Relaxed structures from a DFT study of an ordered monolayer of the alcohol C4H10O (R-OH → RO* + H*, R = butyl, H* on a surface anion) on bare α-Al2O3(0001)

They can include metastable forms, forms that only their symmetry keeps from distorting, and reference structures, such as a clean host or a free molecule. Many lattices were held, and may come from another functional. Learned potentials proposed many of the starting structures, and made any amorphous part.

A free molecule (4 C, 10 H and 1 O atoms), relaxed in rev-vdW-DF2:
15
pbc="F F F"
O -0.756 -0.002 -2.694
C 0.252 0 -1.668
C -0.447 0 -0.321
C 0.534 0.002 0.851
C -0.17 0 2.207
H -0.318 -0.002 -3.563
H 0.898 0.895 -1.76
H 0.899 -0.895 -1.758
H -1.105 0.885 -0.265
H -1.103 -0.886 -0.264
H 1.193 0.886 0.779
H 1.196 -0.881 0.778
H -0.815 0.886 2.319
H 0.551 0.002 3.038
H -0.809 -0.891 2.319

A free molecule (4 C, 10 H and 1 O atoms), relaxed in rev-vdW-DF2:
15
pbc="F F F"
O 0.419 0.304 -2.85
C -0.404 0.052 -1.703
C 0.357 0.131 -0.386
C -0.541 -0.091 0.832
C 0.224 -0.016 2.153
H 1.129 -0.364 -2.871
H -0.907 -0.932 -1.793
H -1.188 0.825 -1.738
H 1.165 -0.627 -0.388
H 0.85 1.117 -0.319
H -1.039 -1.073 0.747
H -1.349 0.663 0.829
H 0.704 0.968 2.277
H 1.018 -0.779 2.192
H -0.439 -0.178 3.016

A slab (8 Al, 4 C, 10 H and 13 O atoms), relaxed in rev-vdW-DF2 with the first 5 atoms held:
35
Lattice="4.4914 -1.5559 0 -0.8983 4.6676 0 0 0 30" pbc="T T F"
Al 0.001 0 1
O 2.917 -0.966 1.137
O 1.299 1.069 1.137
O 3.871 1.453 1.137
Al 0.899 2.593 2.002
Al 2.697 0.518 2.298
O -0.213 1.62 3.29
O 2.296 2.11 3.305
O 0.619 4.048 3.306
Al 4.488 -1.551 4.182
Al 0.909 2.594 4.638
O 3.13 -1.068 5.506
O 1.088 0.96 5.522
O 3.872 1.631 5.492
Al 2.66 0.516 6.43
Al -0.848 4.583 6.787
O 1.604 -0.492 7.621
O 2.493 1.959 7.634
O 4.174 -0.051 7.82
Al 1.053 2.624 8.372
H 3.565 -0.143 8.591
O 1.13 2.722 10.083
H 2.074 0.929 10.645
H 3.095 2.394 10.72
C 2.071 2.011 10.904
H 4.107 0.185 12.143
C 1.713 2.177 12.372
H 0.608 0.345 12.583
H 1.588 3.255 12.579
C 0.456 1.422 12.784
H 2.566 1.831 12.986
C 0.106 1.629 14.257
H 3.683 -0.47 14.544
H -0.053 2.698 14.481
H 0.925 1.276 14.908

A slab (8 Al, 4 C, 10 H and 13 O atoms), relaxed in rev-vdW-DF2 with the first 5 atoms held:
35
Lattice="4.4914 -1.5559 0 -0.8983 4.6676 0 0 0 30" pbc="T T F"
Al 0.001 0 1
O 2.917 -0.966 1.137
O 1.299 1.069 1.137
O 3.871 1.453 1.137
Al 0.899 2.593 2.002
Al 2.697 0.518 2.298
O -0.212 1.621 3.29
O 2.298 2.11 3.304
O 0.619 4.048 3.306
Al 4.489 -1.55 4.182
Al 0.91 2.594 4.637
O 3.131 -1.071 5.504
O 1.093 0.96 5.52
O 3.873 1.632 5.494
Al 2.663 0.517 6.43
Al -0.846 4.581 6.787
O 1.612 -0.485 7.621
O 2.495 1.966 7.651
O 4.177 -0.048 7.786
Al 1.042 2.624 8.37
H 3.59 -0.116 8.573
O 0.914 2.623 10.076
H 1.15 -0.08 10.406
C 0.675 3.724 10.958
H 2.544 -0.617 11.382
H 3.256 1.465 11.658
C -0.262 3.325 12.088
H 0.486 1.34 12.337
H -0.464 4.212 12.71
C 0.308 2.221 12.969
H 1.301 2.528 13.345
H 2.882 0.029 13.8
C 3.889 0.316 14.145
H 4.29 -0.52 14.742
H 3.769 1.181 14.82

A slab (8 Al, 4 C, 10 H and 13 O atoms), relaxed in rev-vdW-DF2 with the first 5 atoms held:
35
Lattice="4.4914 -1.5559 0 -0.8983 4.6676 0 0 0 30" pbc="T T F"
Al 0.001 0 1
O 2.917 -0.966 1.137
O 1.299 1.069 1.137
O 3.871 1.453 1.137
Al 0.899 2.593 2.002
Al 2.696 0.52 2.299
O -0.22 1.622 3.306
O 2.296 2.117 3.292
O 0.619 4.045 3.304
Al 3.592 3.105 4.183
Al 0.892 2.601 4.636
O 1.14 0.98 5.494
O 3.854 1.689 5.5
O 2.217 3.577 5.523
Al 2.712 0.491 6.425
Al 0.048 0.089 6.79
O 1.537 -0.386 7.649
O 4.106 0.086 7.633
O 2.446 2.067 7.769
Al 0.815 2.7 8.378
H 2.811 1.555 8.528
O 0.896 2.623 10.086
H 2.23 1.13 10.695
H 2.904 2.795 10.656
C 1.995 2.202 10.894
H 4.099 0.211 12.205
C 1.666 2.361 12.371
H 0.711 0.448 12.611
H 1.455 3.428 12.571
C 0.486 1.51 12.822
H 2.565 2.097 12.959
C 0.162 1.691 14.303
H -0.07 2.746 14.532
H 3.787 -0.472 14.609
H 1.018 1.398 14.935

A slab (24 Al, 8 C, 20 H and 38 O atoms), relaxed in rev-vdW-DF2 with the first 15 atoms held:
90
Lattice="2.6948 7.7793 0 -5.3896 6.2234 0 0 0 30" pbc="T T F"
Al -0.897 4.668 1
Al -5.389 6.224 1
Al -1.796 9.335 1
O -0.621 3.009 1.137
O -2.472 5.258 1.137
O 0.401 5.737 1.137
O -4.091 7.293 1.137
O -1.519 7.677 1.137
O 1.121 8.369 1.137
O -3.37 9.925 1.137
O -0.498 10.404 1.137
O -2.417 12.344 1.137
Al 0.899 2.594 2.002
Al -3.592 4.149 2.002
Al 0.001 7.261 2.002
Al -1.795 2.08 2.301
Al -2.697 6.745 2.301
Al -3.59 11.406 2.301
O -0.232 1.613 3.327
O -2.201 3.662 3.279
O 0.612 4.063 3.325
O -3.872 5.602 3.288
O -1.103 6.282 3.299
O 1.405 6.799 3.297
O -3.081 8.339 3.314
O -0.288 8.71 3.304
O -2.024 10.961 3.302
Al -0.939 4.642 4.21
Al -5.353 6.208 4.201
Al -1.793 9.358 4.221
Al 0.005 7.265 4.509
Al 0.881 2.611 4.666
Al -0.91 11.928 4.663
O -0.633 3.268 5.503
O -2.28 5.161 5.456
O -4.274 7.196 5.491
O -3.167 9.789 5.536
O -0.682 10.303 5.491
O -2.448 12.589 5.496
O 0.249 5.769 5.607
O -1.464 7.851 5.578
O 1.193 8.205 5.666
Al -2.723 6.663 6.476
Al -3.55 11.375 6.508
Al -1.809 2.177 6.638
Al -5.315 6.314 6.843
Al -0.915 4.681 6.88
Al -1.785 9.47 6.864
Al -0.048 7.345 7.072
O -0.352 1.62 7.638
O 0.651 4.274 7.644
O -3.842 5.8 7.649
O -1.305 6.28 7.628
O -2.07 3.634 7.717
O 1.535 6.744 7.741
O -0.3 8.947 7.686
O -2.172 10.995 7.662
O -2.959 8.301 7.803
Al 0.767 2.712 8.434
Al -3.592 4.208 8.422
H -2.493 7.873 8.563
H 1.654 6.421 8.66
H -1.731 5.933 10.148
O -4.431 8.853 10.126
O -1.17 11.995 10.116
H -3.284 6.812 10.24
H -0.912 3.324 10.745
C -2.576 6.19 10.816
H -0.411 7.97 10.944
H -1.919 8.923 10.957
H -3.472 11.219 10.99
H 0.246 5.598 11.072
C 0.015 2.876 11.16
C -3.306 4.912 11.216
H -0.277 1.911 11.624
C -1.286 8.25 11.559
C 1.063 5.153 11.672
H -2.614 4.238 11.765
H -4.119 5.167 11.92
C -2.071 7.012 12.002
C 0.597 3.803 12.221
H 1.774 7.1 12.385
H -0.912 8.829 12.419
H -2.936 7.325 12.615
H -1.445 6.378 12.654
H -3.944 9.521 12.718
C 1.471 6.119 12.786
H -0.179 3.96 12.996
H -3.071 11.937 13.362
H 0.641 6.29 13.492

A slab (24 Al, 8 C, 20 H and 38 O atoms), relaxed in rev-vdW-DF2 with the first 15 atoms held:
90
Lattice="1.7966 12.4468 0 -4.4914 1.5559 0 0 0 30" pbc="T T F"
Al -4.49 1.556 1
Al -0.897 4.668 1
Al -1.796 9.335 1
O -1.574 0.59 1.137
O -3.192 2.625 1.137
O -0.621 3.009 1.137
O -2.472 5.258 1.137
O 0.401 5.737 1.137
O -1.519 7.677 1.137
O 1.121 8.369 1.137
O -0.498 10.404 1.137
O -2.417 12.344 1.137
Al -3.592 4.149 2.002
Al 0.001 7.261 2.002
Al -0.897 11.929 2.002
Al -1.799 2.066 2.294
Al -2.685 6.756 2.303
Al 0.893 9.85 2.305
O -0.194 1.62 3.297
O -2.151 3.675 3.323
O -3.859 5.589 3.307
O -1.138 6.274 3.324
O -3.102 8.333 3.302
O -0.304 8.704 3.293
O -2.019 10.965 3.3
O 0.488 11.449 3.282
O -1.187 13.413 3.308
Al -0.848 4.681 4.224
Al -1.812 9.336 4.21
Al 1.764 12.423 4.202
Al -3.563 4.142 4.512
Al -0.02 7.288 4.671
Al -0.913 11.912 4.652
O -1.381 0.483 5.453
O 0.197 5.631 5.492
O -3.212 9.861 5.495
O -0.69 10.277 5.499
O -2.422 12.605 5.478
O -3.337 2.658 5.606
O -0.534 3.173 5.582
O -1.534 7.91 5.551
O -2.351 5.07 5.655
Al -1.814 1.95 6.498
Al 0.912 9.9 6.474
Al -2.671 6.839 6.66
Al -1.861 9.398 6.82
Al -0.831 4.799 6.86
Al 1.738 12.392 6.9
Al -3.646 4.175 7.079
O -2.978 1.118 7.629
O -0.41 1.551 7.643
O -2.209 10.933 7.648
O 0.542 11.32 7.648
O -2.037 3.594 7.711
O -3.854 5.798 7.68
O -1.257 6.275 7.714
O -2.982 8.305 7.679
O -0.301 8.899 7.803
Al -0.967 11.971 8.368
Al 0.024 7.172 8.501
H -1.892 3.306 8.638
H -0.118 9.488 8.573
H -2.921 2.086 9.942
O -0.935 11.996 10.095
H -0.845 0.451 10.23
H -0.538 2.85 10.244
O 0.028 7.363 10.19
H -2.413 4.639 10.371
H -2.405 9.138 10.563
C -0.026 12.874 10.758
C -2.361 1.861 10.871
C -1.259 2.905 11.086
C -3.379 9.132 11.095
H 0.886 9.718 11.13
C -1.789 4.334 11.232
H -0.976 5.072 11.309
H -3.106 1.922 11.684
H -3.343 8.283 11.808
H 0.176 12.472 11.77
C 0.93 8.882 11.856
H -0.666 2.639 11.98
H -2.426 4.427 12.127
H -1.481 10.75 12.301
H -0.046 8.853 12.373
C -2.434 10.7 12.853
H -2.689 12.859 12.959
H -2.353 9.847 13.554
C -2.632 11.995 13.641
H 0.922 10.415 14.224
H -1.802 12.174 14.343

A slab (24 Al, 8 C, 20 H and 38 O atoms), relaxed in rev-vdW-DF2 with the first 15 atoms held:
90
Lattice="1.7966 12.4468 0 -4.4914 1.5559 0 0 0 30" pbc="T T F"
Al -4.49 1.556 1
Al -0.897 4.668 1
Al -1.796 9.335 1
O -1.574 0.59 1.137
O -3.192 2.625 1.137
O -0.621 3.009 1.137
O -2.472 5.258 1.137
O 0.401 5.737 1.137
O -1.519 7.677 1.137
O 1.121 8.369 1.137
O -0.498 10.404 1.137
O -2.417 12.344 1.137
Al -3.592 4.149 2.002
Al 0.001 7.261 2.002
Al -0.897 11.929 2.002
Al -1.799 2.065 2.294
Al -2.685 6.756 2.302
Al 0.893 9.851 2.306
O -0.195 1.62 3.298
O -2.152 3.675 3.322
O -3.859 5.59 3.306
O -1.138 6.275 3.324
O -3.102 8.334 3.301
O -0.304 8.704 3.293
O -2.019 10.965 3.3
O 0.49 11.45 3.283
O -1.186 13.413 3.309
Al -0.849 4.682 4.223
Al -1.811 9.336 4.208
Al 1.765 12.425 4.206
Al -3.564 4.143 4.511
Al -0.019 7.288 4.67
Al -0.914 11.912 4.653
O -1.384 0.479 5.46
O 0.198 5.631 5.492
O -1.534 7.91 5.55
O -3.21 9.86 5.493
O -0.687 10.277 5.497
O -2.422 12.606 5.482
O -3.337 2.657 5.603
O -0.536 3.173 5.581
O -2.351 5.071 5.653
Al -1.817 1.95 6.498
Al 0.915 9.898 6.473
Al -2.672 6.84 6.659
Al -1.859 9.399 6.817
Al -0.833 4.797 6.856
Al 1.734 12.388 6.909
Al -3.647 4.176 7.077
O -2.981 1.125 7.639
O -0.411 1.552 7.638
O -2.196 10.937 7.64
O -2.04 3.595 7.71
O -3.855 5.799 7.678
O -1.258 6.272 7.709
O -2.98 8.307 7.683
O 0.544 11.311 7.665
O -0.294 8.896 7.785
Al -0.957 11.979 8.378
Al 0.019 7.174 8.497
H -1.905 3.306 8.639
H -0.111 9.479 8.559
H -1.352 1.757 9.867
O -0.937 12.057 10.105
O -0.049 7.401 10.176
H -0.503 4.16 10.278
H -2.122 13.775 10.294
H -3.03 3.579 10.436
H -2.586 9.503 10.709
C -1.873 1.789 10.844
C -1.262 13.269 10.784
C -2.279 3.229 11.175
C -1.091 4.194 11.214
C 0.915 7.746 11.166
H 0.329 9.821 11.256
H -1.406 5.239 11.356
H -1.132 1.425 11.579
H -3.445 8.438 11.849
H -1.59 13.021 11.81
C 0.453 8.966 11.95
H -0.398 3.928 12.03
H -2.812 3.254 12.144
H -0.55 8.757 12.367
H -2.069 11.074 12.634
C -3.072 10.91 13.067
H 0.83 11.452 13.129
H -2.965 10.067 13.776
C 0.966 10.605 13.822
H -0.001 10.435 14.325
H -2.794 12.463 14.589

A slab (24 Al, 8 C, 20 H and 38 O atoms), relaxed in rev-vdW-DF2 with the first 15 atoms held:
90
Lattice="1.7966 12.4468 0 -4.4914 1.5559 0 0 0 30" pbc="T T F"
Al -4.49 1.556 1
Al -0.897 4.668 1
Al -1.796 9.335 1
O -1.574 0.59 1.137
O -3.192 2.625 1.137
O -0.621 3.009 1.137
O -2.472 5.258 1.137
O 0.401 5.737 1.137
O -1.519 7.677 1.137
O 1.121 8.369 1.137
O -0.498 10.404 1.137
O -2.417 12.344 1.137
Al -3.592 4.149 2.002
Al 0.001 7.261 2.002
Al -0.897 11.929 2.002
Al -1.799 2.065 2.305
Al -2.687 6.752 2.298
Al 0.897 9.854 2.307
O -0.199 1.618 3.305
O -2.166 3.669 3.32
O -3.866 5.597 3.309
O -1.123 6.275 3.298
O -3.099 8.331 3.297
O -0.295 8.709 3.289
O -2.015 10.966 3.292
O 0.495 11.453 3.288
O -1.185 13.406 3.317
Al -0.874 4.684 4.208
Al -1.802 9.348 4.2
Al 1.77 12.423 4.216
Al -3.572 4.137 4.547
Al 0.003 7.292 4.638
Al -0.904 11.918 4.66
O -1.38 0.482 5.499
O 0.173 5.639 5.516
O -1.534 7.86 5.484
O -3.176 9.821 5.482
O -0.675 10.279 5.494
O -2.422 12.571 5.505
O -3.343 2.622 5.612
O -0.528 3.177 5.573
O -2.3 5.13 5.567
Al -2.725 6.815 6.448
Al 0.888 9.816 6.548
Al -1.787 2.004 6.595
Al -0.833 4.649 6.84
Al -1.781 9.322 6.806
Al 1.766 12.371 6.853
Al -3.57 4.081 7.257
O -3.767 5.775 7.647
O -2.93 8.206 7.642
O -0.274 8.853 7.645
O -2.972 1.074 7.668
O -0.383 1.486 7.699
O -1.976 3.565 7.685
O -2.192 10.836 7.68
O 0.634 11.298 7.709
O -1.217 6.215 7.813
Al -0.919 11.889 8.186
Al 0.162 7.359 8.397
H -1.863 6.041 8.537
H -1.703 1.825 9.753
H -2.387 13.669 10.017
O 0.077 7.296 10.126
O -1.109 12.001 10.067
H -0.96 4.191 10.156
H -3.409 3.541 10.293
H -1.63 11.245 10.427
H -1.688 9.363 10.474
H -3.017 7.377 10.639
C -2.212 1.803 10.732
C -1.579 13.288 10.661
C -3.475 8.311 11.029
C -2.683 3.223 11.063
C -1.515 4.208 11.109
H -1.859 5.24 11.286
C -2.363 9.313 11.353
H -1.482 1.452 11.486
H -2.864 10.294 11.501
H -1.98 13.033 11.655
H -0.804 3.95 11.913
H -3.226 3.235 12.028
H 0.493 6.483 11.969
H 0.138 10.255 12.075
H -1.034 8.004 12.421
C -1.543 8.966 12.594
C -0.517 10.046 12.938
H -1.013 10.994 13.213
H -2.226 8.818 13.451
H 0.123 9.75 13.784

A slab (16 Al, 4 C, 10 H and 25 O atoms), relaxed in rev-vdW-DF2 with the first 10 atoms held:
55
Lattice="2.6948 7.7793 0 -4.4914 1.5559 0 0 0 30" pbc="T T F"
Al -4.49 1.556 1
Al -0.897 4.668 1
O -1.574 0.59 1.137
O -3.192 2.625 1.137
O -0.621 3.009 1.137
O -2.472 5.258 1.137
O 0.401 5.737 1.137
O -1.519 7.677 1.137
Al -3.592 4.149 2.002
Al 0.001 7.261 2.002
Al -1.796 2.073 2.302
Al -2.693 6.743 2.3
O -0.211 1.624 3.296
O -2.19 3.67 3.304
O 0.62 4.045 3.309
O -1.115 6.285 3.294
O 1.397 6.777 3.297
O -0.285 8.717 3.296
Al -0.002 0.004 4.195
Al -0.898 4.668 4.182
Al -3.588 4.139 4.631
Al 0.008 7.273 4.631
O -1.37 0.477 5.484
O -3.359 2.522 5.521
O -0.613 3.206 5.522
O -2.281 5.159 5.53
O 0.186 5.632 5.514
O -1.52 7.868 5.485
Al 1.765 5.225 6.419
Al -1.792 2.026 6.519
Al -0.866 4.631 6.778
Al -1.774 9.284 6.802
O -2.943 1.092 7.648
O 1.568 6.629 7.638
O -0.402 1.475 7.694
O -1.982 3.574 7.719
O 0.685 4.219 7.664
O -1.214 6.228 7.76
Al -3.596 4.093 7.958
Al 0.172 7.355 8.39
H -1.83 6.141 8.52
H -0.55 4.621 9.912
H -3.06 4.428 9.994
O -0.065 7.22 10.09
H -0.272 2.208 10.177
H -2.62 6.819 10.328
C 0.496 2.873 10.611
C -0.015 4.301 10.819
C 1.097 5.304 11.117
C 0.612 6.753 11.233
H -3.653 3.952 11.545
H 1.488 7.396 11.457
H -0.754 4.3 11.641
H 1.614 5.036 12.059
H -0.078 6.835 12.099

A slab (16 Al, 4 C, 10 H and 25 O atoms), relaxed in rev-vdW-DF2 with the first 10 atoms held:
55
Lattice="2.6948 7.7793 0 -4.4914 1.5559 0 0 0 30" pbc="T T F"
Al -4.49 1.556 1
Al -0.897 4.668 1
O -1.574 0.59 1.137
O -3.192 2.625 1.137
O -0.621 3.009 1.137
O -2.472 5.258 1.137
O 0.401 5.737 1.137
O -1.519 7.677 1.137
Al -3.592 4.149 2.002
Al 0.001 7.261 2.002
Al -1.797 2.076 2.301
Al -2.693 6.742 2.302
O -0.219 1.622 3.301
O -2.191 3.668 3.294
O 0.617 4.044 3.299
O -1.114 6.29 3.303
O 1.399 6.786 3.294
O -0.28 8.714 3.303
Al -0.003 0.001 4.183
Al -0.893 4.66 4.194
Al 0.895 2.586 4.623
Al 0.002 7.275 4.642
O -3.356 2.525 5.5
O -0.608 3.23 5.522
O -2.281 5.143 5.489
O 0.229 5.645 5.504
O -1.543 7.904 5.493
O 1.31 8.251 5.54
Al -2.682 6.709 6.386
Al -1.788 2.084 6.537
Al -4.451 1.592 6.764
Al -0.886 4.721 6.819
O -1.299 6.3 7.63
O -2.974 1.128 7.668
O -0.379 1.544 7.67
O -2.01 3.602 7.702
O 0.654 4.302 7.674
O 1.537 6.712 7.779
Al 0.9 2.633 8.008
Al -0.087 7.329 8.376
H 1.921 6.137 8.481
H -1.582 1.869 9.809
H -3.444 3.441 9.97
H 0.195 3.536 10.043
O -0.139 7.203 10.085
H 2.547 7.626 10.41
C 0.336 2.547 10.524
C -0.993 1.818 10.739
C -0.801 0.357 11.144
C 0.584 7.354 11.282
H -1.569 2.349 11.52
H 0.882 2.748 11.461
H 0.817 6.35 11.695
H -0.062 7.863 12.028
H -0.269 0.3 12.114

A slab (16 Al, 4 C, 10 H and 25 O atoms), relaxed in rev-vdW-DF2 with the first 10 atoms held:
55
Lattice="2.6948 7.7793 0 -4.4914 1.5559 0 0 0 30" pbc="T T F"
Al -4.49 1.556 1
Al -0.897 4.668 1
O -1.574 0.59 1.137
O -3.192 2.625 1.137
O -0.621 3.009 1.137
O -2.472 5.258 1.137
O 0.401 5.737 1.137
O -1.519 7.677 1.137
Al -3.592 4.149 2.002
Al 0.001 7.261 2.002
Al -1.8 2.068 2.301
Al -2.689 6.751 2.304
O -0.198 1.618 3.294
O -2.157 3.676 3.322
O 0.629 4.037 3.304
O -1.138 6.28 3.325
O 1.38 6.781 3.281
O -0.304 8.737 3.311
Al -0.853 4.674 4.243
Al 2.646 7.759 4.223
Al -3.57 4.144 4.514
Al -0.032 7.281 4.673
O -1.389 0.506 5.453
O 0.196 5.643 5.492
O -1.545 7.94 5.511
O -3.336 2.654 5.602
O -0.534 3.187 5.566
O -2.354 5.079 5.656
Al -1.802 1.974 6.509
Al 1.802 5.312 6.674
Al -0.833 4.854 6.892
Al 2.674 7.776 6.926
Al 0.862 2.66 7.081
O -0.393 1.601 7.637
O -2.955 1.162 7.67
O -2.029 3.631 7.717
O 0.634 4.27 7.679
O -1.259 6.342 7.699
O 1.469 6.763 7.702
Al -0.015 7.372 8.475
H -1.879 3.309 8.635
H -0.389 2.865 9.937
H 1.055 4.982 10.171
H -1.466 5.201 10.168
O -0.072 7.487 10.178
H -1.992 2.784 10.739
C -0.965 3.185 10.824
C -0.931 4.705 10.998
C 0.489 5.266 11.079
C 0.549 6.785 11.239
H 1.611 7.09 11.329
H -0.503 2.668 11.682
H 1.023 4.809 11.933
H -1.486 4.982 11.913
H 0.04 7.077 12.181
